Relaxed structures from a DFT study of a single Rh adatom on Rh(111) with In in a quarter of its top layer

They can include metastable forms and reference structures, such as a clean host or a free molecule. Learned potentials proposed many of the starting structures, and made any amorphous part.

A clean slab (In4Rh60, net moment 3.6 μB), relaxed in r2SCAN+rVV10 with the first 32 atoms held:
64
Lattice="10.7147 0 0 5.3573 9.2792 0 0 0 22.1" pbc="T T F"
Rh 1.34 0.773 2
Rh 4.018 0.773 2
Rh 6.697 0.773 2
Rh 9.376 0.773 2
Rh 2.679 3.093 2
Rh 5.358 3.093 2
Rh 8.036 3.093 2
Rh 10.715 3.093 2
Rh 4.018 5.413 2
Rh 6.697 5.413 2
Rh 9.376 5.413 2
Rh 12.054 5.413 2
Rh 5.358 7.732 2
Rh 8.036 7.732 2
Rh 10.715 7.732 2
Rh 13.394 7.732 2
Rh 2.679 1.546 4.187
Rh 5.358 1.546 4.187
Rh 8.036 1.546 4.187
Rh 10.715 1.546 4.187
Rh 4.018 3.866 4.187
Rh 6.697 3.866 4.187
Rh 9.376 3.866 4.187
Rh 12.054 3.866 4.187
Rh 5.358 6.186 4.187
Rh 8.036 6.186 4.187
Rh 10.715 6.186 4.187
Rh 13.394 6.186 4.187
Rh 6.697 8.506 4.187
Rh 9.376 8.506 4.187
Rh 12.054 8.506 4.187
Rh 14.733 8.506 4.187
Rh 0.004 0.002 6.349
Rh 2.675 0.002 6.349
Rh 5.362 0.002 6.349
Rh 8.032 0.002 6.349
Rh 1.34 2.315 6.349
Rh 4.018 2.32 6.343
Rh 6.697 2.315 6.349
Rh 9.376 2.32 6.343
Rh 2.683 4.642 6.349
Rh 5.354 4.642 6.349
Rh 8.04 4.642 6.349
Rh 10.711 4.642 6.349
Rh 4.018 6.955 6.349
Rh 6.697 6.959 6.343
Rh 9.376 6.955 6.349
Rh 12.054 6.959 6.343
Rh 4.018 0.781 8.492
Rh 9.376 0.781 8.492
Rh 2.686 3.089 8.492
Rh 5.351 3.089 8.492
Rh 8.043 3.089 8.492
Rh 10.708 3.089 8.492
Rh 6.697 5.421 8.492
Rh 12.054 5.421 8.492
Rh 5.365 7.728 8.492
Rh 8.029 7.728 8.492
Rh 10.722 7.728 8.492
Rh 13.386 7.728 8.492
In 1.34 0.773 9.007
In 6.697 0.773 9.007
In 4.018 5.413 9.007
In 9.376 5.413 9.007

A clean slab (In4Rh60), relaxed in PBEsol with the first 32 atoms held:
64
Lattice="10.692 0 0 5.346 9.2596 0 0 0 22.0534" pbc="T T F"
Rh 1.337 0.771 1.996
Rh 4.01 0.771 1.996
Rh 6.683 0.771 1.996
Rh 9.356 0.771 1.996
Rh 2.674 3.086 1.996
Rh 5.346 3.086 1.996
Rh 8.02 3.086 1.996
Rh 10.693 3.086 1.996
Rh 4.01 5.401 1.996
Rh 6.683 5.401 1.996
Rh 9.356 5.401 1.996
Rh 12.029 5.401 1.996
Rh 5.346 7.716 1.996
Rh 8.02 7.716 1.996
Rh 10.693 7.716 1.996
Rh 13.366 7.716 1.996
Rh 2.674 1.543 4.178
Rh 5.346 1.543 4.178
Rh 8.02 1.543 4.178
Rh 10.693 1.543 4.178
Rh 4.01 3.858 4.178
Rh 6.683 3.858 4.178
Rh 9.356 3.858 4.178
Rh 12.029 3.858 4.178
Rh 5.346 6.173 4.178
Rh 8.02 6.173 4.178
Rh 10.693 6.173 4.178
Rh 13.366 6.173 4.178
Rh 6.683 8.488 4.178
Rh 9.356 8.488 4.178
Rh 12.029 8.488 4.178
Rh 14.702 8.488 4.178
Rh 0.004 0.002 6.332
Rh 2.671 0.002 6.332
Rh 5.35 0.002 6.332
Rh 8.017 0.002 6.332
Rh 1.337 2.311 6.332
Rh 4.01 2.315 6.331
Rh 6.683 2.311 6.332
Rh 9.356 2.315 6.331
Rh 2.676 4.631 6.332
Rh 5.344 4.631 6.332
Rh 8.023 4.631 6.332
Rh 10.69 4.631 6.332
Rh 4.01 6.941 6.332
Rh 6.683 6.944 6.331
Rh 9.356 6.941 6.332
Rh 12.029 6.944 6.331
Rh 4.01 0.779 8.471
Rh 9.356 0.779 8.471
Rh 2.68 3.082 8.471
Rh 5.34 3.082 8.471
Rh 8.026 3.082 8.471
Rh 10.686 3.082 8.471
Rh 6.683 5.409 8.471
Rh 12.029 5.409 8.471
Rh 5.353 7.712 8.471
Rh 8.013 7.712 8.471
Rh 10.699 7.712 8.471
Rh 13.359 7.712 8.471
In 1.337 0.771 8.986
In 6.683 0.771 8.986
In 4.01 5.401 8.986
In 9.356 5.401 8.986

A clean slab (In4Rh60), relaxed in RPBE with the first 32 atoms held:
64
Lattice="10.9002 0 0 5.4501 9.4399 0 0 0 22.4828" pbc="T T F"
Rh 1.363 0.786 2.035
Rh 4.088 0.786 2.035
Rh 6.813 0.786 2.035
Rh 9.538 0.786 2.035
Rh 2.725 3.146 2.035
Rh 5.45 3.146 2.035
Rh 8.176 3.146 2.035
Rh 10.901 3.146 2.035
Rh 4.088 5.506 2.035
Rh 6.813 5.506 2.035
Rh 9.538 5.506 2.035
Rh 12.263 5.506 2.035
Rh 5.45 7.866 2.035
Rh 8.176 7.866 2.035
Rh 10.901 7.866 2.035
Rh 13.626 7.866 2.035
Rh 2.725 1.573 4.26
Rh 5.45 1.573 4.26
Rh 8.176 1.573 4.26
Rh 10.901 1.573 4.26
Rh 4.088 3.933 4.26
Rh 6.813 3.933 4.26
Rh 9.538 3.933 4.26
Rh 12.263 3.933 4.26
Rh 5.45 6.293 4.26
Rh 8.175 6.293 4.26
Rh 10.901 6.293 4.26
Rh 13.626 6.293 4.26
Rh 6.813 8.653 4.26
Rh 9.538 8.653 4.26
Rh 12.263 8.653 4.26
Rh 14.988 8.653 4.26
Rh 0.004 0.002 6.453
Rh 2.722 0.002 6.453
Rh 5.454 0.002 6.453
Rh 8.172 0.002 6.453
Rh 1.363 2.356 6.453
Rh 4.088 2.36 6.451
Rh 6.813 2.356 6.453
Rh 9.538 2.36 6.451
Rh 2.729 4.722 6.453
Rh 5.447 4.722 6.453
Rh 8.179 4.722 6.453
Rh 10.897 4.722 6.453
Rh 4.088 7.076 6.453
Rh 6.813 7.08 6.451
Rh 9.538 7.076 6.453
Rh 12.263 7.08 6.451
Rh 4.088 0.794 8.634
Rh 9.538 0.794 8.634
Rh 2.732 3.143 8.634
Rh 5.444 3.143 8.634
Rh 8.182 3.143 8.634
Rh 10.894 3.143 8.634
Rh 6.813 5.514 8.634
Rh 12.263 5.514 8.634
Rh 5.457 7.862 8.634
Rh 8.169 7.862 8.634
Rh 10.907 7.862 8.634
Rh 13.619 7.862 8.634
In 1.363 0.786 9.19
In 6.813 0.786 9.19
In 4.088 5.506 9.19
In 9.538 5.506 9.19
